Relaxed structures from a DFT study of TiCl4 adsorbed on bare amorphous Al2O3

They can include metastable forms and reference structures, such as a clean host or a free molecule. Learned potentials proposed many of the starting structures, and made any amorphous part.

A slab (Al36Cl4H6O57Ti), relaxed in r2SCAN+rVV10 with the first 52 atoms held:
104
Lattice="10.3634 0 0 -0.0736 10.699 0 0 0 31" pbc="T T F"
H 0.559 4.656 5
H 9.607 0.713 5.199
H 5.632 10.403 5.731
O 0.467 5.129 5.829
O 9.748 10.666 5.761
H 9.216 6.821 6.071
O 5.081 10.394 6.52
H 5.85 3.325 6.611
H 1.074 0.032 6.696
O 8.667 6.339 6.703
O 9.895 2.857 6.856
O 7.309 9.059 6.923
O 7.394 1.112 7.008
O 5.21 2.731 7.013
O 2.407 3.369 7.13
Al 9.449 4.684 7.081
Al 1.776 5.05 7.104
O 2.843 6.349 7.106
Al 8.641 10.293 7.097
O 1.708 0.529 7.281
Al 1.059 2.227 7.485
Al 5.694 1.061 7.626
O 7.882 4.029 7.639
O 9.609 8.793 7.656
Al 8.473 2.212 7.85
Al 5.698 9.097 7.78
Al 8.071 7.673 7.858
O 3.776 9.044 8.201
Al 3.864 3.176 8.336
O 0.419 4.942 8.326
O 9.387 0.712 8.424
Al 3.141 7.388 8.432
O 4.031 1.361 8.509
O 6.329 7.542 8.528
Al 2.936 10.63 8.5
O 5.972 10.427 8.972
Al 6.879 4.149 9.114
O 0.801 2.328 9.245
O 5.134 4.168 9.174
Al 10.305 8.272 9.16
O 1.593 7.613 9.329
O 9.011 7.104 9.36
O 7.605 2.534 9.503
O 2.728 4.054 9.619
Al 0.226 0.58 9.739
O 4.096 6.629 9.674
Al 0.954 4.024 9.782
O 1.936 10.629 9.955
O 7.274 5.504 10.122
Al 5.875 6.843 10.183
O 9.971 9.604 10.252
Al 4.009 4.947 10.604
Al 5.851 10.138 10.677
Al 8.949 6.043 10.774
Al 8.117 1.868 11.032
O 10.115 4.598 10.964
Al 1.851 7.171 11.048
O 9.793 1.383 11.176
O 6.235 8.413 11.151
O 7.268 0.367 11.411
O 0.102 7.296 11.462
O 2.462 5.614 11.604
O 5.204 5.956 11.64
O 4.374 10.55 11.589
O 4.555 3.438 11.701
Al 2.472 10.365 11.699
Al 10.095 8.963 11.905
O 2.548 8.5 11.958
O 2.239 1.442 12.338
O 8.536 5.775 12.525
O 0.769 10.221 12.542
O 7.599 2.692 12.583
Al 0.417 1.268 12.688
O 8.528 8.971 12.729
Al 3.444 2.591 12.836
Al 9.925 4.609 12.795
Al 6.856 8.38 12.813
Al 5.901 3.194 12.862
Al 7.89 10.61 13.009
O -0.009 2.943 13.254
Al 4.851 0.028 13.373
Al 2.392 5.36 13.37
Al 5.1 6.058 13.355
O 4.955 1.787 13.551
O 6.358 9.942 13.593
O 0.695 5.592 13.702
O 9.15 0.845 13.799
O 6.083 4.649 13.817
Al 2.678 8.35 13.788
O 2.971 3.862 13.858
O 3.518 6.681 13.898
O 6.466 7.09 13.852
Al 8.842 2.549 14.139
Al 7.628 5.698 14.074
O 3.513 9.824 14.054
O 8.638 4.258 14.55
O 1.159 8.105 14.566
Al 0.23 6.757 14.953
O 8.873 6.488 15.332
Cl 8.875 2.383 16.443
Ti 8.805 4.882 16.485
Cl 6.602 5.275 16.643
Cl 0.869 5.516 16.683
Cl 8.977 4.729 18.7

A slab (Al36Cl4H6O57Ti), relaxed in r2SCAN+rVV10 with the first 52 atoms held:
104
Lattice="10.3634 0 0 -0.0736 10.699 0 0 0 31" pbc="T T F"
H 0.559 4.656 5
H 9.607 0.713 5.199
H 5.632 10.403 5.731
O 0.467 5.129 5.829
O 9.748 10.666 5.761
H 9.216 6.821 6.071
O 5.081 10.394 6.52
H 5.85 3.325 6.611
H 1.074 0.032 6.696
O 8.667 6.339 6.703
O 9.895 2.857 6.856
O 7.309 9.059 6.923
O 7.394 1.112 7.008
O 5.21 2.731 7.013
O 2.407 3.369 7.13
Al 9.449 4.684 7.081
Al 1.776 5.05 7.104
O 2.843 6.349 7.106
Al 8.641 10.293 7.097
O 1.708 0.529 7.281
Al 1.059 2.227 7.485
Al 5.694 1.061 7.626
O 7.882 4.029 7.639
O 9.609 8.793 7.656
Al 8.473 2.212 7.85
Al 5.698 9.097 7.78
Al 8.071 7.673 7.858
O 3.776 9.044 8.201
Al 3.864 3.176 8.336
O 0.419 4.942 8.326
O 9.387 0.712 8.424
Al 3.141 7.388 8.432
O 4.031 1.361 8.509
O 6.329 7.542 8.528
Al 2.936 10.63 8.5
O 5.972 10.427 8.972
Al 6.879 4.149 9.114
O 0.801 2.328 9.245
O 5.134 4.168 9.174
Al 10.305 8.272 9.16
O 1.593 7.613 9.329
O 9.011 7.104 9.36
O 7.605 2.534 9.503
O 2.728 4.054 9.619
Al 0.226 0.58 9.739
O 4.096 6.629 9.674
Al 0.954 4.024 9.782
O 1.936 10.629 9.955
O 7.274 5.504 10.122
Al 5.875 6.843 10.183
O 9.971 9.604 10.252
Al 4.009 4.947 10.604
Al 5.897 10.111 10.675
Al 8.961 6.053 10.794
Al 8.105 1.827 10.992
O 10.14 4.612 11.013
Al 1.835 7.17 11.036
O 6.299 8.392 11.137
O 9.786 1.386 11.172
O 7.267 0.36 11.473
O 0.103 7.324 11.469
O 4.408 10.547 11.536
O 2.45 5.625 11.623
O 4.579 3.47 11.672
O 5.194 5.968 11.653
Al 2.533 10.375 11.674
O 2.559 8.527 11.872
Al 10.134 9.003 11.959
O 2.351 1.516 12.198
O 7.598 2.796 12.412
Al 0.607 1.393 12.508
O 8.545 5.857 12.548
O 0.786 10.343 12.521
Al 3.508 2.635 12.819
Al 5.926 3.241 12.808
Al 6.915 8.329 12.804
O 8.558 9.034 12.794
Al 9.892 4.635 12.897
Al 7.8 10.611 13.134
O -0.001 2.88 13.209
Al 4.851 0.035 13.317
Al 2.388 5.381 13.389
Al 5.101 6.07 13.372
O 5.008 1.798 13.496
O 6.275 9.841 13.577
Al 2.661 8.389 13.681
O 3.007 3.885 13.849
O 0.711 5.548 13.849
Al 8.731 2.613 13.888
O 6.066 4.638 13.853
O 3.503 6.733 13.894
O 6.479 7.066 13.858
O 3.403 9.927 13.917
Al 7.638 5.646 14.122
O 8.668 0.954 14.186
O 1.03 8.196 14.209
O 8.678 4.226 14.438
Al 0.197 6.89 14.881
O 8.825 6.674 15.255
Cl 6.442 5.732 16.707
Cl 0.797 6.588 16.966
Ti 8.594 6.238 17.083
Cl 9.084 4.354 18.109
Cl 8.389 7.941 18.424

A slab (Al36Cl4H6O57Ti), relaxed in r2SCAN+rVV10 with the first 52 atoms held:
104
Lattice="10.3634 0 0 -0.0736 10.699 0 0 0 31" pbc="T T F"
H 0.559 4.656 5
H 9.607 0.713 5.199
H 5.632 10.403 5.731
O 0.467 5.129 5.829
O 9.748 10.666 5.761
H 9.216 6.821 6.071
O 5.081 10.394 6.52
H 5.85 3.325 6.611
H 1.074 0.032 6.696
O 8.667 6.339 6.703
O 9.895 2.857 6.856
O 7.309 9.059 6.923
O 7.394 1.112 7.008
O 5.21 2.731 7.013
O 2.407 3.369 7.13
Al 9.449 4.684 7.081
Al 1.776 5.05 7.104
O 2.843 6.349 7.106
Al 8.641 10.293 7.097
O 1.708 0.529 7.281
Al 1.059 2.227 7.485
Al 5.694 1.061 7.626
O 7.882 4.029 7.639
O 9.609 8.793 7.656
Al 8.473 2.212 7.85
Al 5.698 9.097 7.78
Al 8.071 7.673 7.858
O 3.776 9.044 8.201
Al 3.864 3.176 8.336
O 0.419 4.942 8.326
O 9.387 0.712 8.424
Al 3.141 7.388 8.432
O 4.031 1.361 8.509
O 6.329 7.542 8.528
Al 2.936 10.63 8.5
O 5.972 10.427 8.972
Al 6.879 4.149 9.114
O 0.801 2.328 9.245
O 5.134 4.168 9.174
Al 10.305 8.272 9.16
O 1.593 7.613 9.329
O 9.011 7.104 9.36
O 7.605 2.534 9.503
O 2.728 4.054 9.619
Al 0.226 0.58 9.739
O 4.096 6.629 9.674
Al 0.954 4.024 9.782
O 1.936 10.629 9.955
O 7.274 5.504 10.122
Al 5.875 6.843 10.183
O 9.971 9.604 10.252
Al 4.009 4.947 10.604
Al 5.85 10.146 10.687
Al 8.942 6.039 10.774
O 10.155 4.637 10.94
Al 8.089 1.853 11.038
O 9.779 1.419 11.145
Al 1.83 7.183 11.052
O 6.245 8.409 11.136
O 7.247 0.364 11.482
O 0.074 7.3 11.499
O 2.428 5.629 11.642
O 5.204 5.967 11.649
O 4.358 10.558 11.576
O 4.525 3.49 11.731
Al 2.457 10.397 11.692
O 2.561 8.511 11.922
Al 10.072 8.993 11.923
O 2.173 1.506 12.3
O 7.539 2.748 12.527
O 0.778 10.245 12.504
O 8.57 5.643 12.553
Al 0.365 1.291 12.68
Al 10.041 4.617 12.729
Al 3.385 2.625 12.824
Al 6.846 8.371 12.8
O 8.513 8.979 12.778
Al 5.848 3.187 12.924
Al 7.83 10.614 13.138
O 10.22 2.983 13.281
Al 4.82 0.041 13.368
Al 2.392 5.398 13.417
Al 5.094 6.069 13.362
O 4.852 1.792 13.513
O 6.282 9.875 13.588
O 9.227 0.84 13.707
Al 2.666 8.39 13.732
O 0.688 5.566 13.834
O 6.499 7.058 13.834
O 2.933 3.882 13.881
O 6.04 4.654 13.902
O 3.517 6.724 13.915
O 3.446 9.879 14.03
Al 8.63 2.494 14.08
Al 7.625 5.633 14.057
O 1.097 8.188 14.414
O 8.445 4.143 14.812
Al 0.153 6.897 14.888
O 8.839 6.455 15.237
Cl 7.137 1.608 15.464
Ti 9.142 4.843 16.369
Cl 10.328 3.007 16.781
Cl 0.718 6.192 16.958
Cl 7.536 4.958 17.826
